Relaxed crystal structures

Ca2SbH (P4/nmm), relaxed in r2SCAN:
{"group": "P4/nmm", "origin": 2, "cell": {"a": 4.595, "c": 8.642}, "sites": [["Ca", "2a", 0.75, 0.25, 0], ["Ca", "2c", 0.25, 0.25, 0.3504], ["Sb", "2c", 0.25, 0.25, 0.7221], ["H", "2c", 0.25, 0.25, 0.0857]]}

Ca2SbH (Cmcm), relaxed in r2SCAN:
{"group": "Cmcm", "cell": {"a": 4.384, "b": 13.076, "c": 6.713}, "sites": [["Ca", "4a", 0, 0, 0], ["Ca", "4c", 0, 0.3014, 0.25], ["Sb", "4c", 0, 0.6226, 0.25], ["H", "4c", 0, 0.8849, 0.25]]}

Ca4N2ClF (R-3m), relaxed in r2SCAN:
{"group": "R-3m", "cell": {"a": 3.586, "c": 36.79}, "sites": [["Ca", "6c", 0, 0, 0.1237], ["Ca", "6c", 0, 0, 0.3899], ["N", "6c", 0, 0, 0.2432], ["Cl", "3a", 0, 0, 0], ["F", "3b", 0, 0, 0.5]]}

Ca3(BO3)As (P63/mmc), relaxed in r2SCAN:
{"group": "P6_3/mmc", "cell": {"a": 5.072, "c": 12.116}, "sites": [["Ca", "2b", 0, 0, 0.25], ["Ca", "4f", "1/3", "2/3", 0.6057], ["B", "2c", "1/3", "2/3", 0.25], ["As", "2a", 0, 0, 0], ["O", "6h", 0.4891, 0.9782, 0.25]]}
